Relaxed structures from a DFT study of these cases:
- the step along [010] on the (100) surface of Mo (Im-3m); unreconstructed, one layer high, from the vicinal (701) surface with terraces 10.9 Å wide
- the (701) surface of Mo (Im-3m); unreconstructed, vicinal to (100)

They can include metastable forms, forms that only their symmetry keeps from distorting, and reference structures, such as a clean host or a free molecule. Many lattices were held, and may come from another functional.

A slab (40 Mo atoms), relaxed in PBEsol:
40
Lattice="3.128 0 0 1.564 11.0592 0 0 0 29.3" pbc="T T F"
Mo 3.128 5.916 6.233
Mo 3.128 9.023 6.634
Mo 1.564 1.096 7.067
Mo 1.564 4.268 7.333
Mo 1.564 7.322 7.779
Mo 1.564 10.402 8.193
Mo 3.128 2.423 8.62
Mo 3.128 5.519 9.138
Mo 3.128 8.624 9.606
Mo 1.564 0.671 10.016
Mo 1.564 3.753 10.424
Mo 1.564 6.862 10.888
Mo 1.564 9.959 11.317
Mo 3.128 1.991 11.763
Mo 3.128 5.082 12.216
Mo 3.128 8.179 12.683
Mo 1.564 0.225 13.104
Mo 1.564 3.326 13.526
Mo 1.564 6.419 13.986
Mo 1.564 9.513 14.429
Mo 3.128 1.547 14.871
Mo 3.128 4.64 15.314
Mo 3.128 7.733 15.774
Mo 3.128 10.835 16.196
Mo 1.564 2.88 16.617
Mo 1.564 5.977 17.084
Mo 1.564 9.068 17.537
Mo 3.128 1.1 17.983
Mo 3.128 4.197 18.412
Mo 3.128 7.306 18.876
Mo 3.128 10.388 19.284
Mo 1.564 2.435 19.694
Mo 1.564 5.541 20.162
Mo 1.564 8.636 20.68
Mo 3.128 0.657 21.107
Mo 3.128 3.737 21.521
Mo 3.128 6.791 21.967
Mo 3.128 9.963 22.233
Mo 1.564 2.037 22.666
Mo 1.564 5.143 23.067

A slab (29 Mo atoms), relaxed in PBEsol:
29
Lattice="3.128 0 0 1.564 11.0592 0 0 0 24.4" pbc="T T F"
Mo 3.128 0.835 6.219
Mo 3.128 3.936 6.625
Mo 3.128 7.074 7.054
Mo 3.128 10.242 7.322
Mo 1.564 2.233 7.767
Mo 1.564 5.313 8.175
Mo 1.564 8.398 8.595
Mo 3.128 0.438 9.125
Mo 3.128 3.538 9.597
Mo 3.128 6.639 10.01
Mo 3.128 9.722 10.417
Mo 1.564 1.766 10.885
Mo 1.564 4.867 11.296
Mo 1.564 7.966 11.722
Mo 0 0 12.2
Mo 3.128 3.093 12.678
Mo 3.128 6.192 13.104
Mo 3.128 9.293 13.515
Mo 1.564 1.338 13.983
Mo 1.564 4.421 14.39
Mo 1.564 7.521 14.803
Mo 1.564 10.622 15.275
Mo 3.128 2.661 15.805
Mo 3.128 5.746 16.225
Mo 3.128 8.826 16.633
Mo 1.564 0.817 17.078
Mo 1.564 3.986 17.346
Mo 1.564 7.123 17.775
Mo 1.564 10.224 18.181
